Relaxed surfaces of Ni4N (Pm-3m)

Miller indices refer to the conventional cell with roughly a = 3.7 Å. A slab's termination, or an adsorbate's site, needn't be the most stable one. Unless it was free, the lattice is the bulk crystal's, which may come from another functional.

A (100) slab (4 N and 16 Ni atoms, net moment 7 μB), relaxed in RPBE with the first 10 atoms held:
20
Lattice="3.7615 0 0 0 3.7615 0 0 0 27.1446" pbc="T T F"
N 1.881 1.881 5.66
Ni 1.881 0 5.859
Ni 0 1.881 5.859
Ni 1.881 1.881 7.601
Ni 0 0 7.668
Ni 1.881 0 9.501
Ni 0 1.881 9.501
N 1.881 1.881 9.501
Ni 0 0 11.382
Ni 1.881 1.881 11.382
Ni 1.881 0 13.263
Ni 0 1.881 13.263
N 1.881 1.881 13.269
Ni 0 0 15.143
Ni 1.881 1.881 15.148
Ni 1.881 0 17.004
Ni 0 1.881 17.004
N 1.881 1.881 17.056
Ni 0 0 18.784
Ni 1.881 1.881 18.879

A (100) slab with H added as an adsorbate (1 H, 16 N and 64 Ni atoms, net moment 27.6 μB), relaxed in RPBE with the first 40 atoms held:
81
Lattice="7.523 0 0 0 7.523 0 0 0 27.1446" pbc="T T F"
N 1.881 1.881 5.66
N 5.642 1.881 5.66
N 1.881 5.642 5.66
N 5.642 5.642 5.66
Ni 1.881 0 5.859
Ni 5.642 0 5.859
Ni 0 1.881 5.859
Ni 3.762 1.881 5.859
Ni 1.881 3.762 5.859
Ni 5.642 3.762 5.859
Ni 0 5.642 5.859
Ni 3.762 5.642 5.859
Ni 1.881 1.881 7.601
Ni 5.642 1.881 7.601
Ni 1.881 5.642 7.601
Ni 5.642 5.642 7.601
Ni 0 0 7.668
Ni 3.762 0 7.668
Ni 0 3.762 7.668
Ni 3.762 3.762 7.668
Ni 1.881 0 9.501
Ni 5.642 0 9.501
Ni 0 1.881 9.501
N 1.881 1.881 9.501
Ni 3.762 1.881 9.501
N 5.642 1.881 9.501
Ni 1.881 3.762 9.501
Ni 5.642 3.762 9.501
Ni 0 5.642 9.501
N 1.881 5.642 9.501
Ni 3.762 5.642 9.501
N 5.642 5.642 9.501
Ni 0 0 11.382
Ni 3.762 0 11.382
Ni 1.881 1.881 11.382
Ni 5.642 1.881 11.382
Ni 0 3.762 11.382
Ni 3.762 3.762 11.382
Ni 1.881 5.642 11.382
Ni 5.642 5.642 11.382
Ni 3.762 1.881 13.238
Ni 0 5.642 13.234
Ni 1.879 0 13.268
Ni 5.644 0 13.268
Ni 0 1.881 13.276
N 1.881 1.881 13.27
N 5.642 1.881 13.27
Ni 1.879 3.761 13.268
Ni 5.644 3.761 13.268
N 1.88 5.642 13.266
Ni 3.762 5.642 13.278
N 5.643 5.642 13.266
Ni 3.762 0.011 15.148
Ni 0 3.785 15.125
Ni 3.762 3.75 15.148
Ni 1.873 5.642 15.146
Ni 5.65 5.642 15.146
Ni 0 7.499 15.125
Ni 1.934 1.881 15.154
Ni 5.589 1.881 15.154
Ni 0 1.881 16.826
Ni 3.762 5.642 16.938
Ni 1.876 0.002 16.995
Ni 5.647 0.002 16.995
Ni 1.876 3.759 16.995
Ni 5.647 3.759 16.995
N 1.881 5.642 17.05
N 5.642 5.642 17.05
N 1.895 1.881 17.05
N 5.628 1.881 17.05
Ni 0 5.642 17.098
Ni 3.762 1.881 17.288
Ni 0 0.052 18.834
Ni 0 3.709 18.834
Ni 3.762 3.895 18.801
Ni 3.762 7.389 18.801
Ni 1.705 1.881 18.882
Ni 5.818 1.881 18.882
Ni 1.873 5.642 18.873
Ni 5.65 5.642 18.873
H 0 1.881 19.489

A (100) slab with H added as an adsorbate (1 H, 16 N and 64 Ni atoms, net moment 28 μB), relaxed in RPBE with the first 40 atoms held:
81
Lattice="7.523 0 0 0 7.523 0 0 0 27.1446" pbc="T T F"
N 1.881 1.881 5.66
N 5.642 1.881 5.66
N 1.881 5.642 5.66
N 5.642 5.642 5.66
Ni 1.881 0 5.859
Ni 5.642 0 5.859
Ni 0 1.881 5.859
Ni 3.762 1.881 5.859
Ni 1.881 3.762 5.859
Ni 5.642 3.762 5.859
Ni 0 5.642 5.859
Ni 3.762 5.642 5.859
Ni 1.881 1.881 7.601
Ni 5.642 1.881 7.601
Ni 1.881 5.642 7.601
Ni 5.642 5.642 7.601
Ni 0 0 7.668
Ni 3.762 0 7.668
Ni 0 3.762 7.668
Ni 3.762 3.762 7.668
Ni 1.881 0 9.501
Ni 5.642 0 9.501
Ni 0 1.881 9.501
N 1.881 1.881 9.501
Ni 3.762 1.881 9.501
N 5.642 1.881 9.501
Ni 1.881 3.762 9.501
Ni 5.642 3.762 9.501
Ni 0 5.642 9.501
N 1.881 5.642 9.501
Ni 3.762 5.642 9.501
N 5.642 5.642 9.501
Ni 0 0 11.382
Ni 3.762 0 11.382
Ni 1.881 1.881 11.382
Ni 5.642 1.881 11.382
Ni 0 3.762 11.382
Ni 3.762 3.762 11.382
Ni 1.881 5.642 11.382
Ni 5.642 5.642 11.382
Ni 5.648 0 13.256
Ni 0 1.877 13.251
N 1.881 1.881 13.265
Ni 3.762 1.884 13.272
N 5.642 1.881 13.271
Ni 1.884 3.761 13.251
Ni 5.638 3.762 13.271
Ni 0 5.647 13.271
N 1.881 5.643 13.271
Ni 3.761 5.637 13.256
N 5.642 5.643 13.269
Ni 1.878 7.522 13.272
Ni 1.864 1.897 15.146
Ni 0.008 3.753 15.143
Ni 5.635 5.649 15.147
Ni 3.767 7.518 15.128
Ni 7.521 0.007 15.15
Ni 5.676 1.874 15.15
Ni 3.755 3.763 15.15
Ni 1.888 5.609 15.15
Ni 1.889 0.002 16.945
Ni 3.759 1.873 16.945
N 1.878 1.884 17.04
Ni 5.644 3.765 16.961
Ni 7.52 5.64 16.961
Ni 5.603 0.002 17.051
Ni 0.001 1.887 17.082
N 5.639 1.882 17.058
Ni 1.875 3.76 17.082
N 1.879 5.645 17.058
N 5.637 5.647 17.053
Ni 3.759 5.682 17.051
Ni 3.799 3.767 18.774
Ni 7.472 3.813 18.79
Ni 7.518 7.486 18.774
Ni 3.715 0.047 18.875
Ni 1.924 1.838 18.895
Ni 5.614 1.921 18.878
Ni 5.646 5.639 18.874
Ni 1.841 5.671 18.878
H 2.834 0.928 19.92

A (100) slab with H added as an adsorbate (1 H, 16 N and 64 Ni atoms, net moment 27.6 μB), relaxed in RPBE with the first 40 atoms held:
81
Lattice="7.523 0 0 0 7.523 0 0 0 27.1446" pbc="T T F"
N 1.881 1.881 5.66
N 5.642 1.881 5.66
N 1.881 5.642 5.66
N 5.642 5.642 5.66
Ni 1.881 0 5.859
Ni 5.642 0 5.859
Ni 0 1.881 5.859
Ni 3.762 1.881 5.859
Ni 1.881 3.762 5.859
Ni 5.642 3.762 5.859
Ni 0 5.642 5.859
Ni 3.762 5.642 5.859
Ni 1.881 1.881 7.601
Ni 5.642 1.881 7.601
Ni 1.881 5.642 7.601
Ni 5.642 5.642 7.601
Ni 0 0 7.668
Ni 3.762 0 7.668
Ni 0 3.762 7.668
Ni 3.762 3.762 7.668
Ni 1.881 0 9.501
Ni 5.642 0 9.501
Ni 0 1.881 9.501
N 1.881 1.881 9.501
Ni 3.762 1.881 9.501
N 5.642 1.881 9.501
Ni 1.881 3.762 9.501
Ni 5.642 3.762 9.501
Ni 0 5.642 9.501
N 1.881 5.642 9.501
Ni 3.762 5.642 9.501
N 5.642 5.642 9.501
Ni 0 0 11.382
Ni 3.762 0 11.382
Ni 1.881 1.881 11.382
Ni 5.642 1.881 11.382
Ni 0 3.762 11.382
Ni 3.762 3.762 11.382
Ni 1.881 5.642 11.382
Ni 5.642 5.642 11.382
Ni 1.879 0 13.223
Ni 5.645 3.762 13.24
Ni 5.641 0 13.285
N 1.881 1.882 13.257
Ni 3.764 1.879 13.261
N 5.642 1.881 13.283
Ni 7.52 1.883 13.265
Ni 1.88 3.762 13.286
N 1.881 5.642 13.257
Ni 3.764 5.644 13.261
N 5.642 5.642 13.283
Ni 7.52 5.64 13.265
Ni 0.033 0 15.091
Ni 3.718 0 15.091
Ni 1.885 1.88 15.135
Ni 1.885 5.643 15.135
Ni 5.639 1.992 15.169
Ni 0.001 3.762 15.158
Ni 3.765 3.762 15.155
Ni 5.639 5.531 15.169
Ni 5.622 0 16.667
Ni 1.892 3.762 16.938
Ni 1.855 0 16.988
N 1.879 1.877 17.03
Ni 3.773 1.884 17.03
Ni 7.514 1.884 17.005
N 1.879 5.646 17.03
Ni 3.773 5.639 17.03
Ni 7.514 5.639 17.005
N 5.642 1.878 17.097
N 5.642 5.645 17.097
Ni 5.645 3.762 17.364
Ni 5.689 1.274 18.847
Ni 0.166 3.762 18.797
Ni 3.599 3.762 18.809
Ni 5.689 6.249 18.847
Ni 3.509 0 18.859
Ni 1.885 1.932 18.86
Ni 1.885 5.591 18.86
Ni 0.298 0 18.968
H 6.289 0 19.87

A (100) slab with O added as an adsorbate (16 N, 64 Ni and 1 O atoms, net moment 27.8 μB), relaxed in RPBE with the first 40 atoms held:
81
Lattice="7.523 0 0 0 7.523 0 0 0 27.1446" pbc="T T F"
N 1.881 1.881 5.66
N 5.642 1.881 5.66
N 1.881 5.642 5.66
N 5.642 5.642 5.66
Ni 1.881 0 5.859
Ni 5.642 0 5.859
Ni 0 1.881 5.859
Ni 3.762 1.881 5.859
Ni 1.881 3.762 5.859
Ni 5.642 3.762 5.859
Ni 0 5.642 5.859
Ni 3.762 5.642 5.859
Ni 1.881 1.881 7.601
Ni 5.642 1.881 7.601
Ni 1.881 5.642 7.601
Ni 5.642 5.642 7.601
Ni 0 0 7.668
Ni 3.762 0 7.668
Ni 0 3.762 7.668
Ni 3.762 3.762 7.668
Ni 1.881 0 9.501
Ni 5.642 0 9.501
Ni 0 1.881 9.501
N 1.881 1.881 9.501
Ni 3.762 1.881 9.501
N 5.642 1.881 9.501
Ni 1.881 3.762 9.501
Ni 5.642 3.762 9.501
Ni 0 5.642 9.501
N 1.881 5.642 9.501
Ni 3.762 5.642 9.501
N 5.642 5.642 9.501
Ni 0 0 11.382
Ni 3.762 0 11.382
Ni 1.881 1.881 11.382
Ni 5.642 1.881 11.382
Ni 0 3.762 11.382
Ni 3.762 3.762 11.382
Ni 1.881 5.642 11.382
Ni 5.642 5.642 11.382
Ni 3.762 1.881 13.24
Ni 0 5.642 13.236
Ni 1.885 0 13.268
Ni 5.638 0 13.268
Ni 0 1.881 13.286
N 1.879 1.881 13.263
N 5.644 1.881 13.263
Ni 1.885 3.761 13.268
Ni 5.638 3.761 13.268
N 1.88 5.642 13.273
Ni 3.762 5.642 13.268
N 5.643 5.642 13.273
Ni 1.975 1.881 15.149
Ni 5.548 1.881 15.149
Ni 0 3.792 15.111
Ni 0 7.492 15.111
Ni 3.762 3.768 15.167
Ni 1.873 5.642 15.157
Ni 5.65 5.642 15.157
Ni 3.762 7.516 15.167
Ni 0 1.881 16.778
Ni 3.762 5.642 16.941
Ni 1.818 0.003 17.011
Ni 5.705 0.003 17.011
N 1.888 1.881 17.043
N 5.635 1.881 17.043
Ni 1.818 3.759 17.011
Ni 5.705 3.759 17.011
N 1.875 5.642 17.062
N 5.648 5.642 17.062
Ni 3.762 1.881 17.193
Ni 0 5.642 17.176
Ni 3.762 3.852 18.773
Ni 3.762 7.432 18.773
Ni 0 0.084 18.907
Ni 1.861 1.881 18.901
Ni 5.662 1.881 18.901
Ni 0 3.677 18.907
Ni 1.93 5.642 18.887
Ni 5.593 5.642 18.887
O 0 1.881 19.655

A (100) slab with O added as an adsorbate (16 N, 64 Ni and 1 O atoms, net moment 27.4 μB), relaxed in RPBE with the first 40 atoms held:
81
Lattice="7.523 0 0 0 7.523 0 0 0 27.1446" pbc="T T F"
N 1.881 1.881 5.66
N 5.642 1.881 5.66
N 1.881 5.642 5.66
N 5.642 5.642 5.66
Ni 1.881 0 5.859
Ni 5.642 0 5.859
Ni 0 1.881 5.859
Ni 3.762 1.881 5.859
Ni 1.881 3.762 5.859
Ni 5.642 3.762 5.859
Ni 0 5.642 5.859
Ni 3.762 5.642 5.859
Ni 1.881 1.881 7.601
Ni 5.642 1.881 7.601
Ni 1.881 5.642 7.601
Ni 5.642 5.642 7.601
Ni 0 0 7.668
Ni 3.762 0 7.668
Ni 0 3.762 7.668
Ni 3.762 3.762 7.668
Ni 1.881 0 9.501
Ni 5.642 0 9.501
Ni 0 1.881 9.501
N 1.881 1.881 9.501
Ni 3.762 1.881 9.501
N 5.642 1.881 9.501
Ni 1.881 3.762 9.501
Ni 5.642 3.762 9.501
Ni 0 5.642 9.501
N 1.881 5.642 9.501
Ni 3.762 5.642 9.501
N 5.642 5.642 9.501
Ni 0 0 11.382
Ni 3.762 0 11.382
Ni 1.881 1.881 11.382
Ni 5.642 1.881 11.382
Ni 0 3.762 11.382
Ni 3.762 3.762 11.382
Ni 1.881 5.642 11.382
Ni 5.642 5.642 11.382
Ni 1.879 0 13.23
Ni 5.647 3.762 13.241
Ni 5.637 0 13.285
N 1.88 1.88 13.253
Ni 3.765 1.882 13.262
N 5.643 1.882 13.282
Ni 7.521 1.889 13.269
Ni 1.877 3.762 13.285
N 1.88 5.643 13.253
Ni 3.765 5.641 13.262
N 5.643 5.641 13.282
Ni 7.521 5.634 13.269
Ni 0.021 0 15.093
Ni 3.724 0 15.095
Ni 1.892 1.901 15.129
Ni 1.892 5.622 15.129
Ni 5.645 1.955 15.174
Ni 3.786 3.762 15.153
Ni 7.509 3.762 15.171
Ni 5.645 5.568 15.174
Ni 5.608 0 16.748
Ni 1.898 3.762 16.921
Ni 1.831 0 16.985
Ni 7.517 1.841 17.007
N 1.881 1.879 17.018
Ni 3.772 1.865 17.028
N 1.881 5.645 17.018
Ni 3.772 5.658 17.028
Ni 7.517 5.682 17.007
N 5.648 1.897 17.088
N 5.648 5.626 17.088
Ni 5.644 3.762 17.4
Ni 3.479 0 18.842
Ni 0.178 3.762 18.781
Ni 3.625 3.762 18.816
Ni 5.691 1.393 18.888
Ni 1.913 1.982 18.854
Ni 1.913 5.541 18.854
Ni 5.691 6.13 18.888
Ni 0.436 0 19.099
O 6.329 0 19.942

A (100) slab (16 N and 64 Ni atoms, net moment 28.4 μB), relaxed in RPBE with the first 40 atoms held:
80
Lattice="7.523 0 0 0 7.523 0 0 0 27.1446" pbc="T T F"
N 1.881 1.881 5.66
N 5.642 1.881 5.66
N 1.881 5.642 5.66
N 5.642 5.642 5.66
Ni 1.881 0 5.859
Ni 5.642 0 5.859
Ni 0 1.881 5.859
Ni 3.762 1.881 5.859
Ni 1.881 3.762 5.859
Ni 5.642 3.762 5.859
Ni 0 5.642 5.859
Ni 3.762 5.642 5.859
Ni 1.881 1.881 7.601
Ni 5.642 1.881 7.601
Ni 1.881 5.642 7.601
Ni 5.642 5.642 7.601
Ni 0 0 7.668
Ni 3.762 0 7.668
Ni 0 3.762 7.668
Ni 3.762 3.762 7.668
Ni 1.881 0 9.501
Ni 5.642 0 9.501
Ni 0 1.881 9.501
N 1.881 1.881 9.501
Ni 3.762 1.881 9.501
N 5.642 1.881 9.501
Ni 1.881 3.762 9.501
Ni 5.642 3.762 9.501
Ni 0 5.642 9.501
N 1.881 5.642 9.501
Ni 3.762 5.642 9.501
N 5.642 5.642 9.501
Ni 0 0 11.382
Ni 3.762 0 11.382
Ni 1.881 1.881 11.382
Ni 5.642 1.881 11.382
Ni 0 3.762 11.382
Ni 3.762 3.762 11.382
Ni 1.881 5.642 11.382
Ni 5.642 5.642 11.382
Ni 1.879 0 13.26
Ni 5.641 0 13.268
N 1.879 1.881 13.271
Ni 3.76 1.881 13.264
N 5.641 1.881 13.27
Ni 7.521 1.882 13.263
Ni 1.879 3.762 13.267
Ni 5.64 3.762 13.256
N 1.879 5.642 13.271
Ni 3.76 5.642 13.264
N 5.641 5.642 13.27
Ni 7.521 5.641 13.263
Ni 5.639 1.874 15.149
Ni 3.761 3.762 15.142
Ni 7.517 3.762 15.143
Ni 5.639 5.649 15.149
Ni 3.755 0 15.151
Ni 7.522 0 15.151
Ni 1.875 1.873 15.151
Ni 1.875 5.65 15.151
Ni 1.875 0 17.038
Ni 5.636 0 17.02
Ni 3.757 1.881 17.007
Ni 7.518 1.879 17.01
Ni 1.877 3.762 16.985
Ni 5.639 3.762 16.992
Ni 3.757 5.642 17.007
Ni 7.518 5.644 17.01
N 1.876 1.881 17.059
N 5.637 1.882 17.057
N 1.876 5.642 17.059
N 5.637 5.641 17.057
Ni 3.776 0 18.795
Ni 7.492 0 18.792
Ni 0.007 3.762 18.785
Ni 3.747 3.762 18.785
Ni 1.882 1.913 18.883
Ni 5.634 1.921 18.881
Ni 1.882 5.61 18.883
Ni 5.634 5.602 18.881

A (100) slab with C added as an adsorbate (1 C, 16 N and 64 Ni atoms, net moment 25.3 μB), relaxed in RPBE with the first 40 atoms held:
81
Lattice="7.523 0 0 0 7.523 0 0 0 27.1446" pbc="T T F"
N 1.881 1.881 5.66
N 5.642 1.881 5.66
N 1.881 5.642 5.66
N 5.642 5.642 5.66
Ni 1.881 0 5.859
Ni 5.642 0 5.859
Ni 0 1.881 5.859
Ni 3.762 1.881 5.859
Ni 1.881 3.762 5.859
Ni 5.642 3.762 5.859
Ni 0 5.642 5.859
Ni 3.762 5.642 5.859
Ni 1.881 1.881 7.601
Ni 5.642 1.881 7.601
Ni 1.881 5.642 7.601
Ni 5.642 5.642 7.601
Ni 0 0 7.668
Ni 3.762 0 7.668
Ni 0 3.762 7.668
Ni 3.762 3.762 7.668
Ni 1.881 0 9.501
Ni 5.642 0 9.501
Ni 0 1.881 9.501
N 1.881 1.881 9.501
Ni 3.762 1.881 9.501
N 5.642 1.881 9.501
Ni 1.881 3.762 9.501
Ni 5.642 3.762 9.501
Ni 0 5.642 9.501
N 1.881 5.642 9.501
Ni 3.762 5.642 9.501
N 5.642 5.642 9.501
Ni 0 0 11.382
Ni 3.762 0 11.382
Ni 1.881 1.881 11.382
Ni 5.642 1.881 11.382
Ni 0 3.762 11.382
Ni 3.762 3.762 11.382
Ni 1.881 5.642 11.382
Ni 5.642 5.642 11.382
Ni 1.881 3.762 13.24
Ni 1.881 0 13.254
Ni 5.642 0 13.276
N 1.881 1.88 13.26
Ni 3.763 1.89 13.272
N 5.642 1.88 13.27
Ni 7.522 1.89 13.272
Ni 5.642 3.762 13.279
N 1.881 5.643 13.26
Ni 3.763 5.633 13.272
N 5.642 5.643 13.27
Ni 7.522 5.633 13.272
Ni 0.017 0 15.137
Ni 3.745 0 15.137
Ni 1.881 1.904 15.143
Ni 1.881 5.619 15.143
Ni 5.642 1.864 15.153
Ni 0.011 3.762 15.156
Ni 3.751 3.762 15.156
Ni 5.642 5.659 15.153
Ni 5.642 3.762 16.943
Ni 1.881 0 17.017
Ni 0.001 1.845 17.007
Ni 3.76 1.845 17.007
N 1.881 1.909 17.018
N 1.881 5.614 17.018
Ni 0.001 5.678 17.007
Ni 3.76 5.678 17.007
Ni 5.642 0 17.074
N 5.642 1.88 17.065
Ni 1.881 3.762 17.13
N 5.642 5.643 17.065
Ni 3.855 3.762 18.785
Ni 7.429 3.762 18.785
Ni 0.061 0 18.938
Ni 3.701 0 18.938
Ni 1.881 1.864 18.906
Ni 5.642 1.891 18.881
Ni 5.642 5.632 18.881
Ni 1.881 5.659 18.906
C 1.881 0 19.222

A (100) slab with CH3 added as an adsorbate (1 C, 3 H, 16 N and 64 Ni atoms, net moment 27.5 μB), relaxed in RPBE with the first 40 atoms held:
84
Lattice="7.523 0 0 0 7.523 0 0 0 27.1446" pbc="T T F"
N 1.881 1.881 5.66
N 5.642 1.881 5.66
N 1.881 5.642 5.66
N 5.642 5.642 5.66
Ni 1.881 0 5.859
Ni 5.642 0 5.859
Ni 0 1.881 5.859
Ni 3.762 1.881 5.859
Ni 1.881 3.762 5.859
Ni 5.642 3.762 5.859
Ni 0 5.642 5.859
Ni 3.762 5.642 5.859
Ni 1.881 1.881 7.601
Ni 5.642 1.881 7.601
Ni 1.881 5.642 7.601
Ni 5.642 5.642 7.601
Ni 0 0 7.668
Ni 3.762 0 7.668
Ni 0 3.762 7.668
Ni 3.762 3.762 7.668
Ni 1.881 0 9.501
Ni 5.642 0 9.501
Ni 0 1.881 9.501
N 1.881 1.881 9.501
Ni 3.762 1.881 9.501
N 5.642 1.881 9.501
Ni 1.881 3.762 9.501
Ni 5.642 3.762 9.501
Ni 0 5.642 9.501
N 1.881 5.642 9.501
Ni 3.762 5.642 9.501
N 5.642 5.642 9.501
Ni 0 0 11.382
Ni 3.762 0 11.382
Ni 1.881 1.881 11.382
Ni 5.642 1.881 11.382
Ni 0 3.762 11.382
Ni 3.762 3.762 11.382
Ni 1.881 5.642 11.382
Ni 5.642 5.642 11.382
Ni 3.762 1.879 13.235
Ni 0 5.628 13.236
N 1.881 5.642 13.25
N 5.642 5.642 13.25
Ni 1.889 0.004 13.266
Ni 5.634 0.004 13.266
Ni 0 1.889 13.26
N 1.882 1.88 13.299
N 5.641 1.88 13.299
Ni 1.871 3.757 13.264
Ni 5.652 3.757 13.264
Ni 3.762 5.648 13.282
Ni 3.762 0.018 15.147
Ni 3.762 3.743 15.141
Ni 0 3.764 15.122
Ni 1.88 5.628 15.123
Ni 5.643 5.628 15.123
Ni 0 7.514 15.074
Ni 1.958 1.887 15.184
Ni 5.565 1.887 15.184
Ni 0 1.844 16.763
Ni 3.762 5.632 16.916
Ni 0 5.732 16.948
Ni 1.898 0.014 16.982
Ni 5.625 0.014 16.982
Ni 1.895 3.754 17.007
Ni 5.628 3.754 17.007
N 1.877 5.648 17.01
N 5.646 5.648 17.01
N 1.896 1.885 17.132
N 5.627 1.885 17.132
Ni 3.762 1.888 17.466
Ni 0 4.008 18.746
Ni 3.762 3.972 18.82
Ni 1.893 5.64 18.837
Ni 5.63 5.64 18.837
Ni 3.762 7.312 18.802
Ni 1.365 1.88 18.904
Ni 6.158 1.88 18.904
Ni 0 7.301 18.92
C 0 1.256 20.409
H 0.886 1.828 20.808
H 6.637 1.828 20.808
H 0 0.293 20.966

A (100) slab with CH3 added as an adsorbate (1 C, 3 H, 16 N and 64 Ni atoms, net moment 28.8 μB), relaxed in RPBE with the first 40 atoms held:
84
Lattice="7.523 0 0 0 7.523 0 0 0 27.1446" pbc="T T F"
N 1.881 1.881 5.66
N 5.642 1.881 5.66
N 1.881 5.642 5.66
N 5.642 5.642 5.66
Ni 1.881 0 5.859
Ni 5.642 0 5.859
Ni 0 1.881 5.859
Ni 3.762 1.881 5.859
Ni 1.881 3.762 5.859
Ni 5.642 3.762 5.859
Ni 0 5.642 5.859
Ni 3.762 5.642 5.859
Ni 1.881 1.881 7.601
Ni 5.642 1.881 7.601
Ni 1.881 5.642 7.601
Ni 5.642 5.642 7.601
Ni 0 0 7.668
Ni 3.762 0 7.668
Ni 0 3.762 7.668
Ni 3.762 3.762 7.668
Ni 1.881 0 9.501
Ni 5.642 0 9.501
Ni 0 1.881 9.501
N 1.881 1.881 9.501
Ni 3.762 1.881 9.501
N 5.642 1.881 9.501
Ni 1.881 3.762 9.501
Ni 5.642 3.762 9.501
Ni 0 5.642 9.501
N 1.881 5.642 9.501
Ni 3.762 5.642 9.501
N 5.642 5.642 9.501
Ni 0 0 11.382
Ni 3.762 0 11.382
Ni 1.881 1.881 11.382
Ni 5.642 1.881 11.382
Ni 0 3.762 11.382
Ni 3.762 3.762 11.382
Ni 1.881 5.642 11.382
Ni 5.642 5.642 11.382
Ni 5.642 0 13.262
Ni -0.001 1.881 13.268
N 1.881 1.881 13.272
Ni 3.762 1.881 13.263
N 5.642 1.881 13.266
Ni 1.882 3.762 13.266
Ni 5.642 3.762 13.262
Ni 0 5.642 13.259
N 1.881 5.642 13.266
Ni 3.762 5.642 13.264
N 5.642 5.642 13.269
Ni 1.882 7.522 13.266
Ni 5.637 1.881 15.145
Ni 3.764 3.762 15.145
Ni 7.521 3.765 15.142
Ni 1.879 5.642 15.145
Ni 5.646 5.642 15.15
Ni 3.764 7.522 15.145
Ni 7.521 7.519 15.142
Ni 1.884 1.881 15.15
Ni 1.88 0.001 16.991
Ni 0 1.881 16.978
Ni 3.76 1.881 17.006
N 5.641 1.881 17.048
Ni 1.88 3.761 16.991
Ni 5.648 3.763 17.017
Ni -0.001 5.642 17.028
N 1.882 5.642 17.048
Ni 3.765 5.642 17.005
Ni 5.648 7.521 17.017
N 1.879 1.881 17.052
N 5.643 5.642 17.055
Ni 0.015 0.018 18.776
Ni 3.752 0.006 18.773
Ni 0.015 3.744 18.776
Ni 3.752 3.755 18.773
Ni 5.644 1.881 18.865
Ni 1.896 5.642 18.865
Ni 5.635 5.642 18.878
Ni 1.865 1.881 18.986
C 1.748 1.881 20.943
H 1.217 0.99 21.313
H 1.217 2.771 21.313
H 2.76 1.881 21.376

A (100) slab with O2H added as an adsorbate (1 H, 16 N, 64 Ni and 2 O atoms, net moment 28.7 μB), relaxed in RPBE with the first 40 atoms held:
83
Lattice="7.523 0 0 0 7.523 0 0 0 27.1446" pbc="T T F"
N 1.881 1.881 5.66
N 5.642 1.881 5.66
N 1.881 5.642 5.66
N 5.642 5.642 5.66
Ni 1.881 0 5.859
Ni 5.642 0 5.859
Ni 0 1.881 5.859
Ni 3.762 1.881 5.859
Ni 1.881 3.762 5.859
Ni 5.642 3.762 5.859
Ni 0 5.642 5.859
Ni 3.762 5.642 5.859
Ni 1.881 1.881 7.601
Ni 5.642 1.881 7.601
Ni 1.881 5.642 7.601
Ni 5.642 5.642 7.601
Ni 0 0 7.668
Ni 3.762 0 7.668
Ni 0 3.762 7.668
Ni 3.762 3.762 7.668
Ni 1.881 0 9.501
Ni 5.642 0 9.501
Ni 0 1.881 9.501
N 1.881 1.881 9.501
Ni 3.762 1.881 9.501
N 5.642 1.881 9.501
Ni 1.881 3.762 9.501
Ni 5.642 3.762 9.501
Ni 0 5.642 9.501
N 1.881 5.642 9.501
Ni 3.762 5.642 9.501
N 5.642 5.642 9.501
Ni 0 0 11.382
Ni 3.762 0 11.382
Ni 1.881 1.881 11.382
Ni 5.642 1.881 11.382
Ni 0 3.762 11.382
Ni 3.762 3.762 11.382
Ni 1.881 5.642 11.382
Ni 5.642 5.642 11.382
Ni 0.003 5.643 13.247
Ni 1.884 0.009 13.259
Ni 5.644 0.007 13.251
Ni 0.003 1.887 13.267
N 1.885 1.888 13.274
Ni 3.765 1.877 13.258
N 5.645 1.886 13.282
Ni 1.883 3.766 13.275
Ni 5.647 3.764 13.266
N 1.886 5.647 13.254
N 5.646 5.645 13.26
Ni 3.766 5.655 13.278
Ni 3.774 3.752 15.149
Ni 7.521 3.779 15.112
Ni 1.909 5.683 15.128
Ni 5.629 5.676 15.139
Ni 0 7.512 15.101
Ni 3.775 0.033 15.167
Ni 1.943 1.892 15.164
Ni 5.599 1.885 15.172
Ni 0.024 1.859 16.793
Ni 1.896 0.022 16.996
Ni 5.647 0.007 17.029
Ni 1.876 3.769 17
Ni 0.001 5.599 16.956
Ni 3.766 5.58 16.977
N 5.644 5.64 17.032
N 1.879 5.652 17.014
N 1.884 1.895 17.088
N 5.646 1.884 17.09
Ni 5.631 3.757 17.063
Ni 3.769 1.948 17.25
Ni 1.948 5.725 18.843
Ni 0.035 7.307 18.778
Ni 3.754 7.443 18.763
Ni 6.174 1.853 18.885
Ni 5.573 5.692 18.863
Ni 1.754 1.939 18.992
Ni 3.709 3.905 18.992
Ni 0.011 4.119 18.998
O 0.054 2.52 19.872
O 2.967 2.784 20.348
H 2.408 3.275 20.979
